Relaxed structures from a DFT study of these cases:
- dicarbonyl(cyclopentadienyl)(ethyl)ruthenium adsorbed on Si(100)-(2×1), with one H on each dimer atom
- the reaction Si-H* + RuCpEt(CO)2 → Si-RuEt(CO)2* + CpH (RuCpEt(CO)2 = dicarbonyl(cyclopentadienyl)(ethyl)ruthenium) on Si(100)-(2×1), with one H on each dimer atom
- the reaction Si-H* + RuCpEt(CO)2 → Si-Ru(C5H5)(CO)2* + C2H6 (RuCpEt(CO)2 = dicarbonyl(cyclopentadienyl)(ethyl)ruthenium) on Si(100)-(2×1), with one H on each dimer atom
- the reaction Si-H* + RuCpEt(CO)2 → Si-Et* + RuH(C5H5)(CO)2 (RuCpEt(CO)2 = dicarbonyl(cyclopentadienyl)(ethyl)ruthenium) on Si(100)-(2×1), with one H on each dimer atom
- the reaction RuCpEt(CO)2 → Ru(C5H5)(CO)2* + Et* (opening one of the surface's Si-Si bonds; RuCpEt(CO)2 = dicarbonyl(cyclopentadienyl)(ethyl)ruthenium) on Si(100)-(2×1), with one H on each dimer atom
- the reaction RuCpEt(CO)2 → Ru(C5H5)Et(CO)* + CO (RuCpEt(CO)2 = dicarbonyl(cyclopentadienyl)(ethyl)ruthenium) on Si(100)-(2×1), with one H on each dimer atom

They can include metastable forms and reference structures, such as a clean host or a free molecule. Learned potentials proposed many of the starting structures, and made any amorphous part.

A slab (8 C, 34 H, 1 O, 1 Ru and 56 Si atoms), relaxed in r2SCAN+rVV10 with the first 32 atoms held:
100
Lattice="10.8715 0 0 0 10.8715 0 0 0 32.5" pbc="T T F"
H 0.806 0.806 6.006
H 6.239 0.804 6
H 1.912 1.912 6.006
H 7.35 1.914 6
H 3.524 3.524 6.006
H 8.957 3.522 6
H 4.63 4.63 6.006
H 10.068 4.632 6
H 0.804 6.239 6
H 6.242 6.242 6.006
H 7.348 7.348 6.006
H 1.914 7.35 6
H 3.522 8.957 6
H 8.959 8.959 6.006
H 4.632 10.068 6
H 10.066 10.066 6.006
Si 0 0 6.928
Si 5.436 0 6.928
Si 2.718 2.718 6.928
Si 8.154 2.718 6.928
Si 0 5.436 6.928
Si 5.436 5.436 6.928
Si 2.718 8.154 6.928
Si 8.154 8.154 6.928
Si 4.077 1.359 8.287
Si 9.513 1.359 8.287
Si 1.359 4.077 8.287
Si 6.795 4.077 8.287
Si 4.077 6.795 8.287
Si 9.513 6.795 8.287
Si 1.359 9.513 8.287
Si 6.795 9.513 8.287
Si 8.131 0.024 9.64
Si 5.458 2.696 9.642
Si 10.849 2.742 9.647
Si 8.178 5.412 9.642
Si 2.694 5.461 9.644
Si 0.027 8.129 9.644
Si 5.412 8.176 9.646
Si 2.738 10.847 9.643
Si 1.356 1.353 10.922
Si 4.076 4.078 10.918
Si 6.798 6.791 10.916
Si 9.514 9.515 10.91
Si 6.794 1.36 11.079
Si 9.519 4.087 11.087
Si 1.364 6.798 11.09
Si 4.064 9.505 11.085
Si 2.716 2.717 12.231
Si 5.434 5.439 12.234
Si 8.165 8.151 12.222
Si 10.867 10.863 12.241
Si 8.156 2.722 12.473
Si 0.001 5.453 12.496
Si 2.709 8.154 12.509
Si 5.426 10.868 12.467
Si 9.582 1.286 13.717
Si 4.003 1.431 13.715
Si 1.437 4.004 13.725
Si 6.73 4.156 13.714
Si 4.156 6.712 13.741
Si 9.466 6.921 13.74
Si 6.859 9.425 13.689
Si 1.256 9.584 13.753
Si 2.209 0.512 14.936
Si 0.504 2.212 14.937
Si 4.949 3.209 14.928
Si 3.245 4.901 14.942
Si 7.669 5.95 14.92
Si 5.96 7.642 14.936
Si 8.619 10.373 14.908
Si 10.358 8.695 15.088
H 2.587 0.159 16.339
H 0.129 2.588 16.337
H 5.324 2.829 16.325
H 8.031 5.57 16.321
H 5.627 8.032 16.338
H 8.131 10.81 16.252
H 2.881 5.225 16.351
H 9.939 7.475 16.408
O 2.786 7.992 16.356
C 1.694 8.053 16.734
H 0.302 5.631 16.75
Ru 0.024 8.264 17.44
H 9.975 0.294 17.547
C 0.071 6.105 17.707
H 9.924 5.809 17.967
C 10.163 10.328 18.199
H 8.183 9.29 18.287
H 2.073 5.962 18.557
C 9.216 9.337 18.597
H 1.445 10.578 18.697
H 1.059 4.546 18.821
C 1.051 5.641 18.768
C 0.529 10.019 18.812
C 9.87 8.428 19.464
C 0.358 8.837 19.594
H 0.787 6.009 19.762
H 9.422 7.56 19.925
H 1.116 8.36 20.194

A slab (2 C, 28 H and 56 Si atoms), relaxed in r2SCAN+rVV10 with the first 32 atoms held:
86
Lattice="10.8715 0 0 0 10.8715 0 0 0 32.5" pbc="T T F"
H 0.806 0.806 6.006
H 6.239 0.804 6
H 1.912 1.912 6.006
H 7.35 1.914 6
H 3.524 3.524 6.006
H 8.957 3.522 6
H 4.63 4.63 6.006
H 10.068 4.632 6
H 0.804 6.239 6
H 6.242 6.242 6.006
H 7.348 7.348 6.006
H 1.914 7.35 6
H 3.522 8.957 6
H 8.959 8.959 6.006
H 4.632 10.068 6
H 10.066 10.066 6.006
Si 0 0 6.928
Si 5.436 0 6.928
Si 2.718 2.718 6.928
Si 8.154 2.718 6.928
Si 0 5.436 6.928
Si 5.436 5.436 6.928
Si 2.718 8.154 6.928
Si 8.154 8.154 6.928
Si 4.077 1.359 8.287
Si 9.513 1.359 8.287
Si 1.359 4.077 8.287
Si 6.795 4.077 8.287
Si 4.077 6.795 8.287
Si 9.513 6.795 8.287
Si 1.359 9.513 8.287
Si 6.795 9.513 8.287
Si 8.13 0.024 9.645
Si 5.46 2.694 9.645
Si 10.848 2.74 9.643
Si 8.176 5.412 9.643
Si 2.696 5.459 9.643
Si 0.023 8.131 9.643
Si 5.414 8.178 9.643
Si 2.742 10.85 9.643
Si 1.358 1.358 10.917
Si 4.077 4.077 10.919
Si 6.796 6.796 10.917
Si 9.513 9.513 10.919
Si 6.795 1.359 11.088
Si 9.505 4.07 11.082
Si 1.36 6.795 11.082
Si 4.084 9.52 11.082
Si 0 0 12.235
Si 2.717 2.716 12.233
Si 5.438 5.437 12.233
Si 8.154 8.155 12.235
Si 5.442 0.002 12.496
Si 8.152 2.712 12.496
Si 10.866 5.429 12.472
Si 2.725 8.16 12.472
Si 9.582 1.266 13.737
Si 4 1.442 13.734
Si 1.424 3.999 13.715
Si 6.712 4.154 13.734
Si 4.155 6.73 13.715
Si 9.438 6.861 13.715
Si 6.888 9.443 13.737
Si 1.293 9.587 13.716
Si 2.209 0.507 14.944
Si 0.504 2.209 14.941
Si 4.896 3.258 14.944
Si 3.2 4.954 14.924
Si 7.648 5.945 14.943
Si 5.945 7.65 14.941
Si 10.386 8.638 14.923
Si 8.69 10.336 14.98
H 2.584 0.128 16.34
H 0.136 2.591 16.338
H 2.824 5.33 16.32
H 8.027 5.57 16.339
H 5.563 8.019 16.338
H 10.766 8.257 16.319
H 6.258 0.652 16.38
H 7.502 1.898 16.384
H 5.222 2.932 16.361
C 8.259 10.769 16.77
C 7.182 0.972 16.869
H 9.179 0.217 17.269
H 7.939 9.848 17.27
H 6.938 1.212 17.907

A molecule (7 C, 6 H, 2 O and 1 Ru atoms), relaxed in r2SCAN+rVV10:
16
pbc="F F F"
H -1.064 0.974 -1.572
Ru -0.089 0.682 -0.349
C -1.088 -0.94 0.898
C 0.171 -0.631 1.509
C 1.194 -0.962 0.592
C 0.578 -1.48 -0.594
C -0.826 -1.474 -0.39
H -2.06 -0.813 1.347
H 0.31 -0.218 2.495
H 2.254 -0.847 0.754
H 1.091 -1.835 -1.473
H -1.569 -1.797 -1.102
C -0.777 2.253 0.353
O -1.214 3.217 0.802
C 1.154 1.645 -1.329
O 1.934 2.227 -1.942

A slab (7 C, 28 H, 2 O, 1 Ru and 56 Si atoms), relaxed in r2SCAN+rVV10 with the first 32 atoms held:
94
Lattice="10.8715 0 0 0 10.8715 0 0 0 32.5" pbc="T T F"
H 0.806 0.806 6.005
H 6.239 0.804 6
H 1.912 1.912 6.005
H 7.35 1.914 6
H 3.524 3.524 6.005
H 8.957 3.522 6
H 4.63 4.63 6.005
H 10.068 4.632 6
H 0.804 6.239 6
H 6.242 6.242 6.005
H 7.348 7.348 6.005
H 1.914 7.35 6
H 3.522 8.957 6
H 8.959 8.959 6.005
H 4.632 10.068 6
H 10.066 10.066 6.005
Si 0 0 6.928
Si 5.436 0 6.928
Si 2.718 2.718 6.928
Si 8.154 2.718 6.928
Si 0 5.436 6.928
Si 5.436 5.436 6.928
Si 2.718 8.154 6.928
Si 8.154 8.154 6.928
Si 4.077 1.359 8.287
Si 9.513 1.359 8.287
Si 1.359 4.077 8.287
Si 6.795 4.077 8.287
Si 4.077 6.795 8.287
Si 9.513 6.795 8.287
Si 1.359 9.513 8.287
Si 6.795 9.513 8.287
Si 8.131 0.022 9.647
Si 5.463 2.691 9.646
Si 10.845 2.738 9.642
Si 8.173 5.41 9.644
Si 2.694 5.46 9.639
Si 0.021 8.133 9.642
Si 5.416 8.18 9.642
Si 2.744 10.852 9.644
Si 1.352 1.356 10.917
Si 4.077 4.077 10.91
Si 6.798 6.802 10.917
Si 9.513 9.513 10.923
Si 6.798 1.356 11.095
Si 9.493 4.055 11.082
Si 1.358 6.796 11.075
Si 4.099 9.532 11.082
Si 10.867 0 12.243
Si 2.713 2.72 12.222
Si 5.434 5.441 12.222
Si 8.154 8.159 12.244
Si 10.852 5.422 12.449
Si 2.732 8.173 12.449
Si 5.46 0.003 12.52
Si 8.151 2.694 12.52
Si 3.996 1.458 13.731
Si 1.403 4 13.69
Si 6.696 4.158 13.731
Si 4.154 6.751 13.69
Si 9.438 6.845 13.703
Si 1.309 9.587 13.703
Si 9.58 1.231 13.777
Si 6.923 9.446 13.778
Si 2.218 0.508 14.939
Si 0.511 2.211 14.938
Si 4.828 3.326 14.923
Si 3.147 5.007 14.885
Si 7.646 5.937 14.94
Si 5.943 7.644 14.938
Si 10.429 8.596 14.903
Si 8.74 10.286 15.085
H 6.737 1.419 15.416
H 2.618 0.129 16.326
H 0.16 2.611 16.336
H 2.776 5.378 16.284
H 8.024 5.536 16.327
H 5.542 7.995 16.336
H 10.851 8.174 16.274
H 5.092 3.063 16.364
C 6.838 1.329 16.486
H 8.424 2.83 16.958
H 5.326 10.637 16.992
C 6.095 0.449 17.319
C 7.736 2.073 17.3
Ru 8.279 10.757 17.409
C 8.243 8.93 17.767
C 10.105 10.779 17.768
O 8.203 7.809 18.019
O 0.355 10.812 18.023
C 6.527 0.662 18.666
C 7.534 1.657 18.654
H 6.154 0.146 19.537
H 8.064 2.034 19.515

A slab (7 C, 28 H, 2 O, 1 Ru and 56 Si atoms), relaxed in r2SCAN+rVV10 with the first 32 atoms held:
94
Lattice="10.8715 0 0 0 10.8715 0 0 0 32.5" pbc="T T F"
H 0.806 0.806 6.005
H 6.239 0.804 6
H 1.912 1.912 6.005
H 7.35 1.914 6
H 3.524 3.524 6.005
H 8.957 3.522 6
H 4.63 4.63 6.005
H 10.068 4.632 6
H 0.804 6.239 6
H 6.242 6.242 6.005
H 7.348 7.348 6.005
H 1.914 7.35 6
H 3.522 8.957 6
H 8.959 8.959 6.005
H 4.632 10.068 6
H 10.066 10.066 6.005
Si 0 0 6.928
Si 5.436 0 6.928
Si 2.718 2.718 6.928
Si 8.154 2.718 6.928
Si 0 5.436 6.928
Si 5.436 5.436 6.928
Si 2.718 8.154 6.928
Si 8.154 8.154 6.928
Si 4.077 1.359 8.287
Si 9.513 1.359 8.287
Si 1.359 4.077 8.287
Si 6.795 4.077 8.287
Si 4.077 6.795 8.287
Si 9.513 6.795 8.287
Si 1.359 9.513 8.287
Si 6.795 9.513 8.287
Si 8.132 0.022 9.647
Si 5.463 2.691 9.647
Si 10.845 2.739 9.641
Si 8.174 5.412 9.646
Si 2.693 5.461 9.639
Si 0.021 8.133 9.644
Si 5.415 8.181 9.641
Si 2.744 10.851 9.646
Si 1.351 1.355 10.917
Si 4.075 4.079 10.908
Si 6.799 6.806 10.918
Si 9.513 9.512 10.925
Si 6.8 1.354 11.095
Si 9.498 4.057 11.083
Si 1.358 6.796 11.078
Si 4.098 9.528 11.084
Si 10.867 0 12.245
Si 2.711 2.722 12.219
Si 5.432 5.445 12.217
Si 8.152 8.163 12.249
Si 8.156 2.693 12.514
Si 10.856 5.424 12.456
Si 2.73 8.169 12.456
Si 5.462 10.869 12.516
Si 3.997 1.451 13.716
Si 1.409 3.999 13.697
Si 6.702 4.159 13.714
Si 4.156 6.746 13.697
Si 9.437 6.848 13.706
Si 1.306 9.587 13.707
Si 9.58 1.233 13.779
Si 6.922 9.451 13.788
Si 2.222 0.508 14.937
Si 0.511 2.209 14.941
Si 4.853 3.301 14.906
Si 3.168 4.987 14.891
Si 7.645 5.932 14.938
Si 5.944 7.644 14.943
Si 10.412 8.612 14.903
Si 8.722 10.311 15.105
H 7.593 2.364 16.036
H 2.642 0.134 16.32
H 5.671 0.468 16.281
H 0.152 2.603 16.339
H 5.131 3.024 16.341
H 2.804 5.351 16.294
H 8.021 5.51 16.32
H 5.545 7.999 16.341
H 10.839 8.183 16.27
C 7.347 1.815 16.932
C 6.334 0.81 17.06
Ru 8.336 10.735 17.468
C 8.278 8.898 17.746
C 10.173 10.708 17.755
O 8.223 7.771 17.968
O 0.428 10.721 17.987
C 7.957 1.982 18.2
C 6.33 0.375 18.412
H 8.765 2.663 18.421
H 5.683 10.486 18.823
C 7.331 1.093 19.124
H 7.566 0.993 20.171

A slab (8 C, 34 H, 1 O, 1 Ru and 56 Si atoms), relaxed in r2SCAN+rVV10 with the first 32 atoms held:
100
Lattice="10.8715 0 0 0 10.8715 0 0 0 32.5" pbc="T T F"
H 0.806 0.806 6.006
H 6.239 0.804 6
H 1.912 1.912 6.006
H 7.35 1.914 6
H 3.524 3.524 6.006
H 8.957 3.522 6
H 4.63 4.63 6.006
H 10.068 4.632 6
H 0.804 6.239 6
H 6.242 6.242 6.006
H 7.348 7.348 6.006
H 1.914 7.35 6
H 3.522 8.957 6
H 8.959 8.959 6.006
H 4.632 10.068 6
H 10.066 10.066 6.006
Si 0 0 6.928
Si 5.436 0 6.928
Si 2.718 2.718 6.928
Si 8.154 2.718 6.928
Si 0 5.436 6.928
Si 5.436 5.436 6.928
Si 2.718 8.154 6.928
Si 8.154 8.154 6.928
Si 4.077 1.359 8.287
Si 9.513 1.359 8.287
Si 1.359 4.077 8.287
Si 6.795 4.077 8.287
Si 4.077 6.795 8.287
Si 9.513 6.795 8.287
Si 1.359 9.513 8.287
Si 6.795 9.513 8.287
Si 8.131 0.025 9.645
Si 5.458 2.697 9.647
Si 10.848 2.741 9.641
Si 8.173 5.417 9.639
Si 2.697 5.459 9.648
Si 0.024 8.13 9.647
Si 5.41 8.176 9.644
Si 2.748 10.841 9.638
Si 1.367 1.353 10.901
Si 4.083 4.083 10.927
Si 6.79 6.793 10.917
Si 9.51 9.512 10.919
Si 6.791 1.358 11.088
Si 9.509 4.084 11.074
Si 1.365 6.799 11.092
Si 4.074 9.507 11.089
Si 2.718 2.709 12.22
Si 8.139 8.156 12.232
Si 0.019 10.865 12.22
Si 5.44 5.444 12.253
Si 8.15 2.733 12.475
Si 10.863 5.442 12.477
Si 2.731 8.145 12.508
Si 5.437 10.859 12.488
Si 9.602 1.296 13.678
Si 3.999 1.426 13.717
Si 1.426 3.994 13.696
Si 6.729 4.165 13.744
Si 9.421 6.875 13.716
Si 6.844 9.405 13.741
Si 1.286 9.585 13.738
Si 4.188 6.731 13.766
Si 2.205 0.515 14.945
Si 0.501 2.215 14.927
Si 4.923 3.218 14.93
Si 3.209 4.911 14.915
Si 10.339 8.673 14.927
Si 8.662 10.388 14.873
Si 7.646 5.968 14.964
Si 5.907 7.689 15.105
H 4.883 9.14 15.968
H 2.582 0.156 16.347
H 0.11 2.596 16.319
H 5.278 2.84 16.335
H 2.791 5.209 16.314
H 8.129 5.543 16.314
H 10.634 8.321 16.346
H 8.366 10.835 16.264
H 5.106 5.67 16.681
O 2.242 7.815 17.045
C 3.377 7.996 17.134
H 6.356 0.223 17.191
Ru 5.16 8.372 17.346
C 5.383 6.206 17.59
H 6.452 6.05 17.729
H 8.086 9.098 17.745
C 6.205 10.305 17.91
C 7.116 9.244 18.193
H 3.518 5.774 18.633
C 5.058 10.144 18.735
C 4.594 5.645 18.759
H 4.197 10.794 18.754
H 4.782 4.569 18.853
C 6.52 8.429 19.19
C 5.254 8.975 19.533
H 6.951 7.531 19.604
H 4.871 6.107 19.71
H 4.569 8.585 20.268

A slab (8 C, 34 H, 1 O, 1 Ru and 56 Si atoms), relaxed in r2SCAN+rVV10 with the first 32 atoms held:
100
Lattice="10.8715 0 0 0 10.8715 0 0 0 32.5" pbc="T T F"
H 0.806 0.806 6.006
H 6.239 0.804 6
H 1.912 1.912 6.006
H 7.35 1.914 6
H 3.524 3.524 6.006
H 8.957 3.522 6
H 4.63 4.63 6.006
H 10.068 4.632 6
H 0.804 6.239 6
H 6.242 6.242 6.006
H 7.348 7.348 6.006
H 1.914 7.35 6
H 3.522 8.957 6
H 8.959 8.959 6.006
H 4.632 10.068 6
H 10.066 10.066 6.006
Si 0 0 6.928
Si 5.436 0 6.928
Si 2.718 2.718 6.928
Si 8.154 2.718 6.928
Si 0 5.436 6.928
Si 5.436 5.436 6.928
Si 2.718 8.154 6.928
Si 8.154 8.154 6.928
Si 4.077 1.359 8.287
Si 9.513 1.359 8.287
Si 1.359 4.077 8.287
Si 6.795 4.077 8.287
Si 4.077 6.795 8.287
Si 9.513 6.795 8.287
Si 1.359 9.513 8.287
Si 6.795 9.513 8.287
Si 8.131 0.026 9.645
Si 5.458 2.697 9.646
Si 10.848 2.741 9.642
Si 8.173 5.417 9.639
Si 2.696 5.459 9.648
Si 0.024 8.13 9.647
Si 5.41 8.177 9.644
Si 2.748 10.841 9.638
Si 1.367 1.353 10.901
Si 4.083 4.083 10.927
Si 6.79 6.794 10.917
Si 9.509 9.511 10.92
Si 6.791 1.359 11.088
Si 9.509 4.084 11.074
Si 1.364 6.799 11.092
Si 4.074 9.507 11.089
Si 2.718 2.709 12.221
Si 8.139 8.156 12.233
Si 0.019 10.865 12.219
Si 5.44 5.443 12.252
Si 8.149 2.734 12.475
Si 10.862 5.442 12.478
Si 2.731 8.145 12.508
Si 5.437 10.859 12.488
Si 9.602 1.297 13.677
Si 3.999 1.426 13.718
Si 1.427 3.995 13.698
Si 6.729 4.166 13.744
Si 9.419 6.875 13.718
Si 6.843 9.406 13.741
Si 1.285 9.585 13.737
Si 4.188 6.731 13.764
Si 2.204 0.515 14.944
Si 0.5 2.215 14.927
Si 4.924 3.218 14.93
Si 3.211 4.911 14.916
Si 10.339 8.673 14.927
Si 8.662 10.388 14.872
Si 7.642 5.97 14.967
Si 5.903 7.691 15.105
H 4.85 9.139 15.951
H 2.579 0.156 16.347
H 0.109 2.595 16.319
H 5.279 2.84 16.336
H 2.796 5.208 16.316
H 8.123 5.543 16.317
H 10.632 8.324 16.346
H 8.37 10.837 16.264
H 5.118 5.678 16.7
O 2.228 7.797 17.046
H 6.337 0.232 17.134
C 3.36 7.99 17.129
Ru 5.139 8.389 17.335
C 5.384 6.228 17.604
H 8.06 9.119 17.749
H 6.454 6.086 17.751
C 6.178 10.33 17.869
C 7.086 9.276 18.184
H 3.517 5.778 18.637
C 5.024 10.187 18.685
H 4.163 10.838 18.682
C 4.595 5.672 18.776
H 4.802 4.601 18.892
C 6.481 8.483 19.193
C 5.212 9.037 19.511
H 6.907 7.594 19.631
H 4.853 6.155 19.721
H 4.519 8.662 20.249

A slab (9 C, 34 H, 2 O, 1 Ru and 56 Si atoms), relaxed in r2SCAN+rVV10 with the first 32 atoms held:
102
Lattice="10.8715 0 0 0 10.8715 0 0 0 32.5" pbc="T T F"
H 0.806 0.806 6.005
H 6.239 0.804 6
H 1.912 1.912 6.005
H 7.35 1.914 6
H 3.524 3.524 6.005
H 8.957 3.522 6
H 4.63 4.63 6.005
H 10.068 4.632 6
H 0.804 6.239 6
H 6.242 6.242 6.005
H 7.348 7.348 6.005
H 1.914 7.35 6
H 3.522 8.957 6
H 8.959 8.959 6.005
H 4.632 10.068 6
H 10.066 10.066 6.005
Si 0 0 6.928
Si 5.436 0 6.928
Si 2.718 2.718 6.928
Si 8.154 2.718 6.928
Si 0 5.436 6.928
Si 5.436 5.436 6.928
Si 2.718 8.154 6.928
Si 8.154 8.154 6.928
Si 4.077 1.359 8.287
Si 9.513 1.359 8.287
Si 1.359 4.077 8.287
Si 6.795 4.077 8.287
Si 4.077 6.795 8.287
Si 9.513 6.795 8.287
Si 1.359 9.513 8.287
Si 6.795 9.513 8.287
Si 8.13 0.024 9.644
Si 5.46 2.695 9.643
Si 10.848 2.741 9.644
Si 8.178 5.41 9.641
Si 2.695 5.459 9.645
Si 0.023 8.132 9.644
Si 5.412 8.177 9.643
Si 2.74 10.849 9.642
Si 1.358 1.358 10.918
Si 4.079 4.076 10.918
Si 6.794 6.791 10.912
Si 9.514 9.515 10.919
Si 6.797 1.362 11.086
Si 9.511 4.076 11.085
Si 1.358 6.796 11.084
Si 4.074 9.513 11.082
Si 10.869 0.006 12.239
Si 2.719 2.717 12.23
Si 5.439 5.434 12.234
Si 8.155 8.146 12.224
Si 5.433 0.002 12.48
Si 8.154 2.72 12.492
Si 10.869 5.436 12.483
Si 2.715 8.157 12.485
Si 9.589 1.288 13.737
Si 3.999 1.434 13.727
Si 1.434 3.999 13.718
Si 6.722 4.157 13.734
Si 4.152 6.719 13.72
Si 9.435 6.871 13.725
Si 6.87 9.433 13.705
Si 1.281 9.591 13.729
Si 2.207 0.51 14.949
Si 4.924 3.232 14.937
Si 3.22 4.931 14.937
Si 5.944 7.647 14.931
Si 10.361 8.661 14.944
Si 8.655 10.356 14.924
Si 0.51 2.219 14.951
Si 7.648 5.947 14.952
H 2.585 0.132 16.345
H 0.161 2.618 16.344
H 5.293 2.865 16.334
H 2.844 5.306 16.334
H 5.559 8.03 16.324
H 10.73 8.288 16.343
H 8.234 10.707 16.307
H 8.02 5.592 16.352
O 8.171 2.682 16.877
H 5.358 10.651 16.857
H 10.197 0.746 17.703
C 7.782 1.998 17.722
C 5.358 10.776 17.93
H 4.337 1.881 18.213
H 8.62 9.771 18.258
C 4.814 1.018 18.649
H 6.36 8.923 18.645
C 10.178 0.306 18.704
H 0.113 10.436 18.746
C 5.871 9.856 18.875
C 8.837 10.537 19.006
Ru 7.085 0.923 19.054
H 10.428 1.1 19.411
C 5.012 0.781 20.028
H 8.858 10.047 19.983
C 5.677 10.394 20.177
C 7.943 1.934 20.339
H 4.717 1.438 20.831
H 5.949 9.923 21.108
O 8.455 2.563 21.159
